Relaxed structures from a DFT study of these cases:
- the reaction O-H* + MoOCl4 → O-MoOCl3* + HCl at a full inhibitor layer of acetic acid (bound by AcOH + OH* → C2H3O2* + H2O; 5.4 per nm²), less one molecule per cell, on amorphous Al2O3 with 7.2 OH per nm²
- MoOCl4 adsorbed on a full inhibitor layer of acetic acid (bound by AcOH + OH* → C2H3O2* + H2O; 5.4 per nm²), less one molecule per cell, on amorphous Al2O3 with 7.2 OH per nm²
- the reaction [C2H3O2]* + MoOCl4 → Cl* + [C2H3O2]MoOCl3* at a full inhibitor layer of acetic acid (bound by AcOH + OH* → C2H3O2* + H2O; 5.4 per nm²), less one molecule per cell, on amorphous Al2O3 with 7.2 OH per nm²
- the reaction O-H* + MoOCl4 → O-MoOCl3* + HCl at a full inhibitor layer of acetic acid (bound by AcOH + OH* → C2H3O2* + H2O; 5.4 per nm²) on amorphous Al2O3 with 7.2 OH per nm²
- the reaction [C2H3O2]* + MoOCl4 → Cl* + [C2H3O2]MoOCl3* at a full inhibitor layer of acetic acid (bound by AcOH + OH* → C2H3O2* + H2O; 5.4 per nm²) on amorphous Al2O3 with 7.2 OH per nm²
- MoOCl4 adsorbed on a full inhibitor layer of acetic acid (bound by AcOH + OH* → C2H3O2* + H2O; 5.4 per nm²) on amorphous Al2O3 with 7.2 OH per nm²

They can include metastable forms and reference structures, such as a clean host or a free molecule. Learned potentials proposed many of the starting structures, and made any amorphous part.

A slab (Al36C12Cl4H26MoO68), relaxed in r2SCAN+rVV10 with the first 52 atoms held:
147
Lattice="10.3634 0 0 -0.0736 10.699 0 0 0 30" pbc="T T F"
H 0.559 4.656 6
H 9.607 0.713 6.199
H 5.632 10.403 6.731
O 0.467 5.129 6.829
O 9.748 10.666 6.761
H 9.216 6.821 7.071
O 5.081 10.394 7.52
H 5.85 3.325 7.611
H 1.074 0.032 7.696
O 8.667 6.339 7.703
O 9.895 2.857 7.856
O 7.309 9.059 7.923
O 7.394 1.112 8.008
O 5.21 2.731 8.013
O 2.407 3.369 8.13
Al 9.449 4.684 8.081
Al 1.776 5.05 8.104
O 2.843 6.349 8.106
Al 8.641 10.293 8.097
O 1.708 0.529 8.281
Al 1.059 2.227 8.485
Al 5.694 1.061 8.626
O 7.882 4.029 8.639
O 9.609 8.793 8.656
Al 8.473 2.212 8.85
Al 5.698 9.097 8.78
Al 8.071 7.672 8.858
O 3.776 9.044 9.201
Al 3.864 3.176 9.336
O 0.419 4.942 9.326
O 9.387 0.712 9.424
Al 3.141 7.388 9.432
O 4.031 1.361 9.509
O 6.329 7.542 9.528
Al 2.936 10.63 9.5
O 5.972 10.427 9.972
Al 6.879 4.149 10.114
O 0.801 2.328 10.245
O 5.134 4.168 10.174
Al 10.305 8.272 10.16
O 1.593 7.613 10.329
O 9.011 7.104 10.36
O 7.605 2.534 10.503
O 2.728 4.054 10.619
Al 0.226 0.58 10.739
O 4.096 6.629 10.674
Al 0.954 4.024 10.781
O 1.936 10.629 10.955
O 7.274 5.504 11.122
Al 5.875 6.843 11.183
O 9.971 9.604 11.252
Al 4.009 4.947 11.604
Al 5.881 10.148 11.629
Al 8.893 5.892 11.673
O 10.041 4.505 11.911
Al 8.066 1.863 12.081
Al 1.997 7.305 12.1
O 6.394 8.508 12.139
O 9.742 1.293 12.241
O 2.414 5.638 12.523
O 6.882 0.633 12.552
O 4.435 10.623 12.557
O 4.53 3.566 12.703
O 5.255 5.946 12.664
Al 2.557 10.44 12.679
O 0.349 7.499 12.78
Al 10.063 9.141 12.932
O 2.894 8.597 12.968
O 7.748 3.196 13.19
O 2.332 1.46 13.286
O 8.595 5.872 13.417
O 0.866 10.252 13.571
Al 0.425 1.273 13.734
Al 6.076 3.489 13.655
Al 3.574 2.549 13.78
Al 9.514 4.287 13.787
Al 6.94 8.624 13.89
O 8.699 8.553 13.891
Al 5.582 0.426 13.967
Al 2.114 5.381 14.248
O 0.278 2.953 14.281
O 5.206 2.052 14.438
Al 5.104 6.145 14.421
Al 9.636 6.959 14.434
O 0.422 5.542 14.598
O 5.488 7.869 14.586
Al 3.662 8.323 14.591
O 2.893 3.844 14.793
O 3.384 6.51 14.778
O 6.811 10.198 14.816
O 6.123 4.763 14.899
O 4.13 10.157 15.007
O 9.503 1.035 15.237
H 2.434 3.579 15.637
O 8.734 3.933 15.597
O 0.256 8.011 15.641
O 8.27 6.674 15.749
O 2.356 8.625 15.838
Al 8.084 0.246 15.895
Al 9.938 2.697 15.969
Al 7.518 5.087 15.962
O 3.096 0.977 16.194
C 3.714 10.682 16.19
C 1.341 7.994 16.265
H 7.997 7.328 16.424
O 6.894 1.454 16.636
H 4.93 3.27 16.605
O 5.097 6.327 16.867
Cl 1.28 3.671 17.153
H 4.422 8.95 17.276
O 8.596 10.02 17.287
H 0.875 0.105 17.425
H 2.34 6.567 17.432
C 4.249 10.016 17.417
C 1.493 7.25 17.549
O 7.174 8.332 17.5
H 4.351 1.982 17.636
C 6.452 2.153 17.592
C 5.101 2.769 17.556
O 6.877 5.202 17.617
H 5.226 10.447 17.649
O 9.459 2.05 17.671
C 5.803 5.93 17.797
H 0.597 6.697 17.813
C 8.138 8.972 17.916
H 1.771 7.95 18.341
H 3.595 10.203 18.267
C 0.845 0.58 18.406
H 1.649 1.318 18.426
H 4.986 3.451 18.392
C 9.919 1.306 18.571
O 7.121 2.377 18.637
H 9.961 8.62 18.962
C 8.89 8.574 19.146
C 5.454 6.243 19.219
H 0.907 10.556 19.206
H 5.264 7.313 19.303
H 4.534 5.718 19.486
H 8.597 7.575 19.458
O 9.317 1.155 19.689
H 6.244 5.944 19.903
H 8.658 9.286 19.94
Cl 6.558 0.078 20.254
O 8.603 3.632 20.281
Mo 7.748 2.213 20.513
Cl 5.817 3.145 21.319
Cl 8.525 1.6 22.541

A slab (Al36C10Cl4H24MoO67), relaxed in r2SCAN+rVV10 with the first 52 atoms held:
142
Lattice="10.3634 0 0 -0.0736 10.699 0 0 0 30" pbc="T T F"
H 0.559 4.656 6
H 9.607 0.713 6.199
H 5.632 10.403 6.731
O 0.467 5.129 6.829
O 9.748 10.666 6.761
H 9.216 6.821 7.071
O 5.081 10.394 7.52
H 5.85 3.325 7.611
H 1.074 0.032 7.696
O 8.667 6.339 7.703
O 9.895 2.857 7.856
O 7.309 9.059 7.923
O 7.394 1.112 8.008
O 5.21 2.731 8.013
O 2.407 3.369 8.13
Al 9.449 4.684 8.081
Al 1.776 5.05 8.104
O 2.843 6.349 8.106
Al 8.641 10.293 8.097
O 1.708 0.529 8.281
Al 1.059 2.227 8.485
Al 5.694 1.061 8.626
O 7.882 4.029 8.639
O 9.609 8.793 8.656
Al 8.473 2.212 8.85
Al 5.698 9.097 8.78
Al 8.071 7.672 8.858
O 3.776 9.044 9.201
Al 3.864 3.176 9.336
O 0.419 4.942 9.326
O 9.387 0.712 9.424
Al 3.141 7.388 9.432
O 4.031 1.361 9.509
O 6.329 7.542 9.528
Al 2.936 10.63 9.5
O 5.972 10.427 9.972
Al 6.879 4.149 10.114
O 0.801 2.328 10.245
O 5.134 4.168 10.174
Al 10.305 8.272 10.16
O 1.593 7.613 10.329
O 9.011 7.104 10.36
O 7.605 2.534 10.503
O 2.728 4.054 10.619
Al 0.226 0.58 10.739
O 4.096 6.629 10.674
Al 0.954 4.024 10.781
O 1.936 10.629 10.955
O 7.274 5.504 11.122
Al 5.875 6.843 11.183
O 9.971 9.604 11.252
Al 4.009 4.947 11.604
Al 5.874 10.169 11.631
Al 8.895 5.907 11.678
O 10.039 4.521 11.911
Al 8.05 1.868 12.087
Al 1.998 7.297 12.108
O 6.39 8.508 12.122
O 9.724 1.271 12.236
O 4.416 10.629 12.529
O 6.853 0.658 12.559
O 2.446 5.64 12.566
O 5.264 5.942 12.63
O 0.325 7.469 12.74
Al 2.567 10.432 12.702
O 4.53 3.582 12.752
Al 10.067 9.121 12.925
O 2.88 8.569 13.022
O 7.717 3.211 13.184
O 2.345 1.452 13.388
O 8.593 5.912 13.427
O 0.874 10.239 13.542
Al 0.413 1.246 13.735
Al 6.072 3.485 13.732
Al 3.569 2.586 13.837
Al 9.469 4.29 13.785
Al 6.939 8.599 13.846
O 8.716 8.559 13.945
Al 5.533 0.407 13.997
O 0.139 2.901 14.241
Al 2.142 5.379 14.294
Al 5.097 6.149 14.339
Al 9.7 6.933 14.444
O 5.19 2.048 14.513
O 0.448 5.506 14.62
O 5.522 7.834 14.605
Al 3.673 8.354 14.657
O 6.788 10.149 14.755
O 2.89 3.854 14.881
O 6.098 4.818 14.943
O 3.422 6.506 14.853
O 4.11 10.153 14.922
O 9.524 0.89 15.254
O 0.516 8.043 15.406
O 8.694 4.006 15.517
H 3.871 10.446 15.81
Al 8.121 10.599 15.813
Al 9.725 2.604 15.9
H 2.829 3.82 15.895
O 8.485 6.648 15.906
Al 7.498 5.155 16.035
O 2.53 8.598 16.105
C 1.401 8.047 16.294
H 8.256 7.485 16.357
O 0.906 2.842 16.801
O 8.369 9.153 16.868
O 7.259 0.915 16.996
O 5.926 6.451 17.118
O 2.563 4.15 17.415
Cl 3.718 1.272 17.521
O 8.834 2.373 17.561
C 1.429 3.677 17.62
H 0.267 6.779 17.579
C 1.161 7.396 17.616
O 7.008 4.661 17.738
C 7.799 1.731 17.823
H 2.034 6.794 17.874
C 6.085 5.549 17.96
Cl 5.04 9.219 18.131
C 8.786 9.289 18.12
H 1.048 8.172 18.377
H 8.526 7.176 18.523
O 9.361 10.285 18.515
H 10.053 4.465 18.573
C 0.659 4.05 18.855
H 4.348 4.841 18.886
H 6.123 2.286 18.972
C 8.44 8.138 19.027
C 7.13 1.902 19.144
C 5.235 5.416 19.176
H 7.395 8.254 19.329
H 0.447 3.143 19.424
Mo 3.808 10.657 19.389
H 1.22 4.758 19.46
H 4.902 6.397 19.511
O 2.339 9.913 19.504
H 7.063 0.929 19.635
H 7.677 2.601 19.769
H 9.067 8.164 19.915
H 5.756 4.884 19.969
Cl 3.596 1.909 20.579
Cl 4.985 9.883 21.209

A slab (Al36C10Cl4H24MoO67), relaxed in r2SCAN+rVV10 with the first 52 atoms held:
142
Lattice="10.3634 0 0 -0.0736 10.699 0 0 0 30" pbc="T T F"
H 0.559 4.656 6
H 9.607 0.713 6.199
H 5.632 10.403 6.731
O 0.467 5.129 6.829
O 9.748 10.666 6.761
H 9.216 6.821 7.071
O 5.081 10.394 7.52
H 5.85 3.325 7.611
H 1.074 0.032 7.696
O 8.667 6.339 7.703
O 9.895 2.857 7.856
O 7.309 9.059 7.923
O 7.394 1.112 8.008
O 5.21 2.731 8.013
O 2.407 3.369 8.13
Al 9.449 4.684 8.081
Al 1.776 5.05 8.104
O 2.843 6.349 8.106
Al 8.641 10.293 8.097
O 1.708 0.529 8.281
Al 1.059 2.227 8.485
Al 5.694 1.061 8.626
O 7.882 4.029 8.639
O 9.609 8.793 8.656
Al 8.473 2.212 8.85
Al 5.698 9.097 8.78
Al 8.071 7.672 8.858
O 3.776 9.044 9.201
Al 3.864 3.176 9.336
O 0.419 4.942 9.326
O 9.387 0.712 9.424
Al 3.141 7.388 9.432
O 4.031 1.361 9.509
O 6.329 7.542 9.528
Al 2.936 10.63 9.5
O 5.972 10.427 9.972
Al 6.879 4.149 10.114
O 0.801 2.328 10.245
O 5.134 4.168 10.174
Al 10.305 8.272 10.16
O 1.593 7.613 10.329
O 9.011 7.104 10.36
O 7.605 2.534 10.503
O 2.728 4.054 10.619
Al 0.226 0.58 10.739
O 4.096 6.629 10.674
Al 0.954 4.024 10.781
O 1.936 10.629 10.955
O 7.274 5.504 11.122
Al 5.875 6.843 11.183
O 9.971 9.604 11.252
Al 4.009 4.947 11.604
Al 5.896 10.173 11.639
Al 8.896 5.902 11.667
O 10.036 4.506 11.926
Al 8.07 1.86 12.105
Al 1.968 7.305 12.098
O 6.377 8.484 12.114
O 9.758 1.276 12.285
O 2.421 5.661 12.542
O 4.416 10.593 12.521
O 6.847 0.675 12.572
O 5.277 5.944 12.626
O 0.288 7.474 12.729
Al 2.566 10.41 12.671
O 4.531 3.647 12.831
Al 10.053 9.142 12.92
O 2.869 8.538 13.02
O 2.35 1.447 13.228
O 7.713 3.213 13.208
O 8.552 5.914 13.403
O 0.899 10.194 13.559
Al 3.517 2.582 13.789
Al 6.073 3.469 13.806
Al 9.436 4.288 13.792
Al 6.897 8.517 13.835
Al 0.479 1.191 13.86
O 8.687 8.611 13.927
Al 5.441 0.367 14.025
O 0.174 2.9 14.348
Al 2.079 5.395 14.259
Al 5.073 6.11 14.321
Al 9.631 6.958 14.409
O 5.128 2.033 14.524
O 0.377 5.519 14.594
O 5.456 7.795 14.619
H 1.508 3.325 14.68
O 2.488 3.719 14.708
Al 3.624 8.33 14.671
O 6.676 10.055 14.708
O 3.4 6.423 14.859
O 6.08 4.83 15.048
O 4.016 10.133 14.972
O 9.337 0.901 15.144
O 0.414 8.008 15.438
O 8.649 3.986 15.498
H 3.305 10.595 15.454
O 1.733 1.001 15.745
O 8.195 6.77 15.74
Al 8.053 10.494 15.695
Al 9.552 2.525 15.939
Al 7.541 5.153 16.113
O 2.463 8.499 16.095
C 1.299 8.057 16.326
H 8.222 7.497 16.395
C 1.581 1.614 16.827
O 7.095 0.715 16.883
O 8.43 9.169 16.855
O 0.635 2.452 17.035
O 8.451 2.358 17.496
Cl 3.805 4.738 17.512
H 3.456 0.942 17.631
C 7.474 1.603 17.709
C 1.024 7.549 17.696
Cl 5.292 7.616 17.747
H 1.54 6.588 17.785
O 7.012 4.956 17.883
O 9.184 5.333 17.948
H -0.028 7.353 17.854
C 2.51 1.357 17.973
C 8.937 9.512 18.034
O 9.661 10.479 18.179
H 1.438 8.223 18.444
H 2.671 2.268 18.548
C 8.177 4.966 18.535
H 2.015 0.634 18.626
H 6.102 2.665 18.902
H 8.375 7.614 18.883
C 6.679 1.74 18.96
H 5.998 0.902 19.073
Mo 4.566 6.025 19.225
C 8.478 8.657 19.176
H 7.482 9.007 19.463
H 7.341 1.822 19.819
O 3.173 6.711 19.781
H 8.906 3.636 19.963
C 8.243 4.503 19.955
H 9.146 8.757 20.028
H 7.28 4.246 20.382
Cl 4.603 4.096 20.517
H 8.722 5.28 20.551
Cl 6.087 6.862 20.744

A slab (Al36C10H24O66), relaxed in r2SCAN+rVV10 with the first 52 atoms held:
136
Lattice="10.3634 0 0 -0.0736 10.699 0 0 0 27.5" pbc="T T F"
H 0.559 4.656 6
H 9.607 0.713 6.199
H 5.632 10.403 6.731
O 0.467 5.129 6.829
O 9.748 10.666 6.761
H 9.216 6.821 7.071
O 5.081 10.394 7.52
H 5.85 3.325 7.611
H 1.074 0.032 7.696
O 8.667 6.339 7.703
O 9.895 2.857 7.856
O 7.309 9.059 7.923
O 7.394 1.112 8.008
O 5.21 2.731 8.013
O 2.407 3.369 8.13
Al 9.449 4.684 8.081
Al 1.776 5.05 8.104
O 2.843 6.349 8.106
Al 8.641 10.293 8.097
O 1.708 0.529 8.281
Al 1.059 2.227 8.485
Al 5.694 1.061 8.626
O 7.882 4.029 8.639
O 9.609 8.793 8.656
Al 8.473 2.212 8.85
Al 5.698 9.097 8.78
Al 8.071 7.672 8.858
O 3.776 9.044 9.201
Al 3.864 3.176 9.336
O 0.419 4.942 9.326
O 9.387 0.712 9.424
Al 3.141 7.388 9.432
O 4.031 1.361 9.509
O 6.329 7.542 9.528
Al 2.936 10.63 9.5
O 5.972 10.427 9.972
Al 6.879 4.149 10.114
O 0.801 2.328 10.245
O 5.134 4.168 10.174
Al 10.305 8.272 10.16
O 1.593 7.613 10.329
O 9.011 7.104 10.36
O 7.605 2.534 10.503
O 2.728 4.054 10.619
Al 0.226 0.58 10.739
O 4.096 6.629 10.674
Al 0.954 4.024 10.781
O 1.936 10.629 10.955
O 7.274 5.504 11.122
Al 5.875 6.843 11.183
O 9.971 9.604 11.252
Al 4.009 4.947 11.604
Al 5.892 10.172 11.639
Al 8.894 5.905 11.676
O 10.04 4.509 11.927
Al 8.073 1.853 12.104
Al 1.974 7.305 12.101
O 6.374 8.49 12.129
O 9.759 1.27 12.288
O 2.431 5.66 12.543
O 4.415 10.593 12.524
O 6.849 0.666 12.573
O 5.271 5.946 12.617
O 0.295 7.474 12.734
Al 2.564 10.403 12.673
O 4.531 3.628 12.798
Al 10.046 9.136 12.921
O 2.876 8.534 13.034
O 2.347 1.439 13.228
O 7.723 3.203 13.209
O 8.566 5.907 13.419
O 0.893 10.187 13.561
Al 3.521 2.574 13.772
Al 6.07 3.456 13.764
Al 9.466 4.289 13.789
Al 0.476 1.182 13.861
Al 6.904 8.549 13.852
O 8.689 8.586 13.931
Al 5.442 0.368 14.028
O 0.191 2.893 14.343
Al 2.105 5.393 14.262
Al 5.079 6.119 14.307
Al 9.658 6.954 14.423
O 5.128 2.033 14.51
O 0.406 5.515 14.59
H 1.533 3.323 14.675
O 2.51 3.713 14.705
O 5.485 7.792 14.651
Al 3.634 8.325 14.69
O 6.686 10.085 14.742
O 3.419 6.421 14.867
O 6.083 4.819 14.972
O 4.019 10.13 14.978
O 9.333 0.912 15.174
H 3.299 10.596 15.445
O 8.693 4.008 15.505
O 0.452 8.004 15.455
O 1.746 0.979 15.742
O 8.318 6.726 15.806
Al 8.023 10.555 15.775
Al 9.587 2.541 15.944
Al 7.519 5.149 16.023
O 2.498 8.471 16.139
H 8.269 7.476 16.43
C 1.33 8.021 16.351
C 1.633 1.636 16.802
O 8.368 9.192 16.901
O 7.092 0.813 16.963
O 0.688 2.472 17.016
O 8.518 2.426 17.508
H 3.487 0.886 17.597
O 6.769 5.081 17.634
C 7.508 1.734 17.743
H 0.124 6.914 17.743
C 1.029 7.517 17.725
C 2.622 1.464 17.914
H 1.878 6.935 18.084
C 8.854 9.538 18.092
O 9.585 10.501 18.237
H 2.926 2.443 18.284
H 0.92 8.377 18.391
O 8.722 5.471 18.641
H 2.113 0.949 18.732
H 5.838 2.59 18.688
C 7.515 5.301 18.697
C 6.706 1.992 18.975
H 8.719 7.644 19.083
H 7.298 8.665 19.234
C 8.39 8.675 19.225
H 6.344 1.053 19.392
H 7.294 2.544 19.703
H 5.838 4.792 19.962
C 6.749 5.385 19.991
H 6.462 6.429 20.142
H 8.771 9.058 20.169
H 7.385 5.09 20.823

A slab (Al36C10Cl4H24MoO67), relaxed in r2SCAN+rVV10 with the first 52 atoms held:
142
Lattice="10.3634 0 0 -0.0736 10.699 0 0 0 30" pbc="T T F"
H 0.559 4.656 6
H 9.607 0.713 6.199
H 5.632 10.403 6.731
O 0.467 5.129 6.829
O 9.748 10.666 6.761
H 9.216 6.821 7.071
O 5.081 10.394 7.52
H 5.85 3.325 7.611
H 1.074 0.032 7.696
O 8.667 6.339 7.703
O 9.895 2.857 7.856
O 7.309 9.059 7.923
O 7.394 1.112 8.008
O 5.21 2.731 8.013
O 2.407 3.369 8.13
Al 9.449 4.684 8.081
Al 1.776 5.05 8.104
O 2.843 6.349 8.106
Al 8.641 10.293 8.097
O 1.708 0.529 8.281
Al 1.059 2.227 8.485
Al 5.694 1.061 8.626
O 7.882 4.029 8.639
O 9.609 8.793 8.656
Al 8.473 2.212 8.85
Al 5.698 9.097 8.78
Al 8.071 7.672 8.858
O 3.776 9.044 9.201
Al 3.864 3.176 9.336
O 0.419 4.942 9.326
O 9.387 0.712 9.424
Al 3.141 7.388 9.432
O 4.031 1.361 9.509
O 6.329 7.542 9.528
Al 2.936 10.63 9.5
O 5.972 10.427 9.972
Al 6.879 4.149 10.114
O 0.801 2.328 10.245
O 5.134 4.168 10.174
Al 10.305 8.272 10.16
O 1.593 7.613 10.329
O 9.011 7.104 10.36
O 7.605 2.534 10.503
O 2.728 4.054 10.619
Al 0.226 0.58 10.739
O 4.096 6.629 10.674
Al 0.954 4.024 10.781
O 1.936 10.629 10.955
O 7.274 5.504 11.122
Al 5.875 6.843 11.183
O 9.971 9.604 11.252
Al 4.009 4.947 11.604
Al 5.902 10.163 11.635
Al 8.877 5.909 11.662
O 10.034 4.55 11.923
Al 8.086 1.855 12.113
Al 2.033 7.312 12.079
O 6.398 8.472 12.107
O 9.764 1.245 12.285
O 2.453 5.661 12.527
O 4.411 10.569 12.512
O 6.84 0.679 12.556
O 5.283 5.923 12.62
O 0.369 7.562 12.726
Al 2.557 10.396 12.689
O 4.513 3.599 12.794
Al 10.031 9.211 12.924
O 2.909 8.528 13.026
O 7.734 3.194 13.24
O 2.332 1.423 13.262
O 8.602 6.029 13.429
O 0.892 10.196 13.606
Al 3.518 2.546 13.777
Al 6.06 3.391 13.761
Al 9.46 4.4 13.827
Al 6.931 8.466 13.827
Al 0.459 1.202 13.915
Al 5.445 0.314 14.003
O 8.727 8.557 13.963
Al 2.175 5.365 14.242
O 0.074 2.924 14.306
Al 5.155 6.028 14.342
Al 9.87 7.016 14.251
O 5.108 1.966 14.493
O 0.481 5.544 14.511
O 5.519 7.724 14.627
H 1.538 3.318 14.729
O 2.496 3.68 14.721
Al 3.675 8.256 14.668
O 6.686 10.006 14.66
O 3.474 6.37 14.863
O 6.046 4.66 14.995
O 4.053 10.066 14.98
O 9.151 0.926 15.057
O 8.742 4.28 15.535
H 3.387 10.48 15.546
O 0.351 7.896 15.588
Al 9.245 2.593 15.703
Al 7.999 10.455 15.734
O 1.449 1.132 15.77
O 2.448 8.444 16.024
C 1.35 7.904 16.36
O 7.305 2.645 16.467
Al 7.264 4.652 16.471
O 7.369 6.536 16.657
O 6.867 0.542 16.894
C 1.124 1.609 16.878
O 8.511 9.263 16.878
C 6.562 1.747 17.009
O 0.08 2.368 17.042
H 4.495 1.709 17.077
C 6.268 6.556 17.325
O 5.686 5.441 17.464
H 6.194 8.682 17.511
C 5.301 2.111 17.692
H 1.984 6.388 17.654
C 1.283 7.229 17.68
H 4.627 7.825 17.733
O 0.063 10.032 17.726
H 5.171 3.182 17.813
H 0.288 6.853 17.895
C 5.704 7.8 17.908
C 9.38 9.422 17.862
H 2.631 0.562 17.956
C 1.968 1.412 18.088
O 7.932 4.351 18.242
H 2.547 2.322 18.265
H 0.247 3.501 18.428
H 1.621 7.907 18.463
H 5.265 1.615 18.661
H 8.668 7.738 18.936
H 1.329 1.252 18.954
H 5.856 7.754 18.989
C 8.967 8.765 19.134
Cl 0.519 4.306 19.426
Cl 8.387 1.697 19.457
H 8.088 9.283 19.527
H 9.76 8.798 19.875
Mo 7.702 3.923 19.96
O 6.077 3.617 20.148
Cl 7.728 6.135 20.664
Cl 8.661 3.453 22.034

A slab (Al36C10Cl3H23MoO67), relaxed in r2SCAN+rVV10 with the first 52 atoms held:
140
Lattice="10.3634 0 0 -0.0736 10.699 0 0 0 30" pbc="T T F"
H 0.559 4.656 6
H 9.607 0.713 6.199
H 5.632 10.403 6.731
O 0.467 5.129 6.829
O 9.748 10.666 6.761
H 9.216 6.821 7.071
O 5.081 10.394 7.52
H 5.85 3.325 7.611
H 1.074 0.032 7.696
O 8.667 6.339 7.703
O 9.895 2.857 7.856
O 7.309 9.059 7.923
O 7.394 1.112 8.008
O 5.21 2.731 8.013
O 2.407 3.369 8.13
Al 9.449 4.684 8.081
Al 1.776 5.05 8.104
O 2.843 6.349 8.106
Al 8.641 10.293 8.097
O 1.708 0.529 8.281
Al 1.059 2.227 8.485
Al 5.694 1.061 8.626
O 7.882 4.029 8.639
O 9.609 8.793 8.656
Al 8.473 2.212 8.85
Al 5.698 9.097 8.78
Al 8.071 7.672 8.858
O 3.776 9.044 9.201
Al 3.864 3.176 9.336
O 0.419 4.942 9.326
O 9.387 0.712 9.424
Al 3.141 7.388 9.432
O 4.031 1.361 9.509
O 6.329 7.542 9.528
Al 2.936 10.63 9.5
O 5.972 10.427 9.972
Al 6.879 4.149 10.114
O 0.801 2.328 10.245
O 5.134 4.168 10.174
Al 10.305 8.272 10.16
O 1.593 7.613 10.329
O 9.011 7.104 10.36
O 7.605 2.534 10.503
O 2.728 4.054 10.619
Al 0.226 0.58 10.739
O 4.096 6.629 10.674
Al 0.954 4.024 10.781
O 1.936 10.629 10.955
O 7.274 5.504 11.122
Al 5.875 6.843 11.183
O 9.971 9.604 11.252
Al 4.009 4.947 11.604
Al 5.893 10.164 11.638
Al 8.875 5.911 11.66
O 10.034 4.547 11.918
Al 8.079 1.849 12.117
Al 2.025 7.311 12.08
O 6.387 8.476 12.114
O 9.761 1.245 12.288
O 2.454 5.661 12.528
O 4.405 10.571 12.519
O 6.837 0.669 12.566
O 5.285 5.921 12.62
O 0.358 7.557 12.714
Al 2.551 10.393 12.693
O 4.511 3.601 12.8
Al 10.019 9.207 12.923
O 2.899 8.523 13.033
O 7.721 3.196 13.225
O 2.334 1.421 13.265
O 8.603 6.015 13.422
O 0.884 10.193 13.597
Al 3.517 2.546 13.785
Al 6.058 3.401 13.769
Al 9.473 4.39 13.798
Al 6.92 8.492 13.84
Al 0.467 1.196 13.918
O 8.71 8.547 13.942
Al 5.427 0.32 14.017
Al 2.178 5.361 14.243
Al 9.859 7.012 14.239
O 0.098 2.921 14.298
Al 5.16 6.037 14.338
O 5.106 1.975 14.512
O 0.485 5.546 14.505
O 5.504 7.738 14.626
H 1.535 3.315 14.724
O 2.497 3.678 14.73
Al 3.658 8.256 14.679
O 6.662 10.022 14.7
O 3.479 6.363 14.869
O 6.046 4.671 15.013
O 4.021 10.07 14.983
O 9.102 0.956 15.071
O 8.751 4.267 15.479
O 0.345 7.925 15.546
H 3.362 10.488 15.554
Al 9.291 2.606 15.714
O 1.417 1.086 15.757
Al 7.939 10.52 15.787
O 2.439 8.409 16.052
C 1.323 7.875 16.342
Al 7.326 4.662 16.45
O 7.332 2.719 16.594
O 7.345 6.566 16.594
C 1.112 1.581 16.872
O 8.501 9.329 16.893
O 6.82 0.624 16.96
O 0.082 2.336 17.055
C 6.591 1.837 17.165
H 4.682 2.674 17.29
C 6.318 6.496 17.36
O 5.888 5.325 17.599
H 1.887 6.278 17.58
C 1.204 7.134 17.623
H 4.581 7.653 17.645
H 6.097 8.609 17.554
H 0.189 6.784 17.787
H 2.724 0.603 17.871
C 5.639 7.693 17.915
C 5.431 2.266 17.976
C 9.232 9.486 17.992
O 0.033 9.83 17.957
C 1.977 1.369 18.064
O 8.37 4.5 18.12
H 2.451 2.318 18.325
H 5.019 1.421 18.519
H 1.521 7.767 18.451
H 5.711 3.065 18.66
H 1.352 1.083 18.907
H 5.686 7.649 19.005
H 8.189 8.124 19.237
C 8.49 9.172 19.253
H 7.583 9.776 19.298
Cl 8.371 1.808 19.538
Mo 8.739 4.141 19.798
H 9.109 9.359 20.127
Cl 9.64 6.215 20.341
Cl 0.413 3.36 20.688
O 7.358 4.324 20.722
